Relaxed surfaces of K4HfTe4 (P42/nmc)

Miller indices refer to the conventional cell with roughly a = 9.8 Å, c = 7.9 Å. A slab's termination, or an adsorbate's site, needn't be the most stable one. Unless it was free, the lattice is the bulk crystal's, which may come from another functional.

A (001) slab (4 Hf, 16 K and 16 Te atoms), relaxed in r2SCAN+rVV10:
36
Lattice="9.9135 0 0 0 9.9135 0 0 0 29.9084" pbc="T T F"
Te 5.12 2.478 7.866
Te 9.751 2.478 7.866
K 2.478 0.415 8.068
K 2.478 4.542 8.068
Hf 7.435 2.478 9.253
K 5.372 7.435 10.808
K 9.498 7.435 10.808
Te 7.435 0.297 10.925
Te 7.435 4.66 10.925
Te 2.478 5.238 11.445
Te 2.478 9.632 11.445
K 0.236 2.478 11.766
K 4.721 2.478 11.766
Hf 2.478 7.435 13.028
K 7.435 5.176 14.343
K 7.435 9.695 14.343
Te 0.239 7.435 14.561
Te 4.717 7.435 14.561
Te 5.196 2.478 15.347
Te 9.674 2.478 15.347
K 2.478 0.219 15.566
K 2.478 4.738 15.566
Hf 7.435 2.478 16.88
K 5.193 7.435 18.142
K 9.678 7.435 18.142
Te 7.435 0.281 18.463
Te 7.435 4.675 18.463
Te 2.478 5.254 18.983
Te 2.478 9.616 18.983
K 0.416 2.478 19.1
K 4.541 2.478 19.1
Hf 2.478 7.435 20.656
K 7.435 5.372 21.84
K 7.435 9.498 21.84
Te 0.163 7.435 22.042
Te 4.794 7.435 22.042

A (101) slab (4 Hf, 16 K and 16 Te atoms), relaxed in r2SCAN+rVV10 with the first 12 atoms held:
36
Lattice="9.9135 0 0 0 12.4448 0 0 0 26.697" pbc="T T F"
Te 0.242 10.859 11.573
Te 4.714 10.859 11.573
K 0.25 5.226 12.35
K 4.707 5.226 12.35
K 7.435 8.916 12.698
Te 7.435 2.855 12.924
Te 2.478 2.891 13.773
K 2.478 9.275 13.999
K 5.207 0.52 14.347
K 9.663 0.52 14.347
Te 5.199 7.332 15.125
Te 9.671 7.332 15.125
Te 2.478 10.509 7.766
K 2.478 4.59 8.208
K 5.147 8.35 8.631
K 9.723 8.35 8.631
Te 5.194 2.884 9.169
Te 9.676 2.884 9.169
K 7.435 0.239 10.205
Hf 7.435 3.814 10.339
Te 7.435 6.545 10.334
Hf 2.478 9.898 10.363
K 2.478 1.165 10.621
Te 2.478 7.161 10.559
K 7.435 4.581 16.076
Te 7.435 11.03 16.138
Hf 7.435 8.293 16.334
Hf 2.478 1.932 16.358
Te 2.478 11.646 16.363
K 2.478 5.507 16.492
Te 0.238 2.862 17.528
Te 4.719 2.862 17.528
K 0.191 9.84 18.066
K 4.766 9.84 18.066
K 7.435 1.156 18.489
Te 7.435 7.682 18.931

A (112) slab (8 Hf, 32 K and 32 Te atoms), relaxed in r2SCAN+rVV10 with the first 28 atoms held:
72
Lattice="14.0199 0 0 0 15.9107 0 0 0 29.6984" pbc="T T F"
Te 12.096 2.329 12.59
Te 8.934 10.284 12.59
K 1.576 2.153 13
K 5.434 10.109 13
Hf 10.515 4.446 13.192
Hf 10.515 12.402 13.192
K 1.576 6.739 13.384
K 5.434 14.694 13.384
Te 12.096 6.564 13.794
Te 8.934 14.519 13.794
Te 5.086 6.894 14.409
Te 1.924 14.849 14.409
K 8.586 7.332 14.49
K 12.444 15.288 14.49
K 5.434 3.339 15.209
K 1.576 11.294 15.209
Te 8.934 3.777 15.29
Te 12.096 11.733 15.29
Te 1.924 4.107 15.904
Te 5.086 12.063 15.904
K 12.444 3.932 16.314
K 8.586 11.887 16.314
Hf 3.505 6.225 16.506
Hf 3.505 14.18 16.506
K 8.586 0.562 16.699
K 12.444 8.518 16.699
Te 5.086 0.387 17.109
Te 1.924 8.342 17.109
Te 4.844 2.718 7.676
Te 2.166 10.673 7.676
K 3.153 7.145 7.855
K 3.857 15.1 7.855
Te 1.37 0.71 9.691
Te 5.64 8.666 9.691
K 12.14 0.225 9.885
Hf 3.352 2.592 9.861
K 8.89 8.181 9.885
Hf 3.658 10.547 9.861
K 12.882 4.703 10.248
K 8.148 12.658 10.248
Te 2.181 5.02 10.444
Te 4.829 12.975 10.444
Te 9.159 4.985 10.91
Te 11.871 12.94 10.91
K 5.621 5.423 11.131
K 1.389 13.378 11.131
Te 4.955 2.009 12.037
Te 2.054 9.964 12.037
K 8.347 1.704 12.149
K 12.683 9.659 12.149
K 1.337 1.012 17.55
K 5.673 8.968 17.55
Te 11.965 0.707 17.662
Te 9.064 8.662 17.662
K 8.398 5.248 18.567
K 12.631 13.204 18.567
Te 4.861 5.686 18.788
Te 2.149 13.641 18.788
Te 11.839 5.651 19.254
Te 9.191 13.607 19.254
K 1.138 5.968 19.45
K 5.872 13.924 19.45
Hf 10.362 0.124 19.838
K 5.13 2.49 19.813
Hf 10.668 8.079 19.838
K 1.88 10.446 19.813
Te 8.38 2.005 20.007
Te 12.65 9.961 20.007
K 10.867 3.526 21.843
K 10.163 11.482 21.843
Te 9.176 7.953 22.022
Te 11.854 15.909 22.022

A (111) slab (6 Hf, 24 K and 24 Te atoms), relaxed in r2SCAN+rVV10 with the first 36 atoms held:
54
Lattice="12.4448 0 0 4.5477 11.5841 0 0 0 34.6239" pbc="T T F"
K 3.529 8.983 12.909
Te 9.59 8.866 13.102
K 11.925 6.223 13.167
Te 9.483 0.309 13.353
Hf 10.409 2.854 13.466
Te 13.117 2.786 13.578
K 6.72 2.674 13.764
Te 5.113 5.814 13.829
K 7.218 11.498 14.023
K 11.925 10.037 15.473
Te 9.483 4.136 15.667
K 7.876 7.276 15.732
Te 13.924 7.164 15.917
Hf 4.187 7.096 16.03
Te 5.113 9.641 16.142
K 2.671 3.728 16.328
Te 5.006 1.085 16.393
K 11.067 0.967 16.587
K 11.426 5.883 18.037
Te 5.042 5.766 18.231
K 7.378 3.123 18.296
Te 9.483 8.793 18.482
Hf 10.409 11.338 18.594
Te 13.117 11.27 18.706
K 6.72 11.158 18.892
Te 13.01 2.714 18.957
K 15.116 8.398 19.151
K 7.378 6.936 20.601
Te 4.935 1.036 20.795
K 3.329 4.176 20.86
Te 9.377 4.064 21.046
Hf 12.084 3.996 21.158
Te 13.01 6.541 21.271
K 10.568 0.627 21.457
Te 5.006 9.568 21.521
K 11.067 9.451 21.715
K 7.768 9.137 7.357
Te 10.654 9.671 8.846
K 7.862 0.878 10.317
Te 6.3 9.744 10.322
K 1.14 1.625 10.497
Hf 8.976 10.316 10.871
Te 9.669 3.969 11.104
Te 4.551 1.398 11.335
K 7.513 6.596 11.527
K 2.535 0.254 23.097
Te 5.497 5.452 23.289
Te 12.824 2.881 23.52
Hf 5.62 8.118 23.753
K 8.908 5.225 24.127
K 14.631 5.972 24.307
Te 8.296 8.69 24.302
Te 3.942 8.763 25.778
K 6.828 9.298 27.267
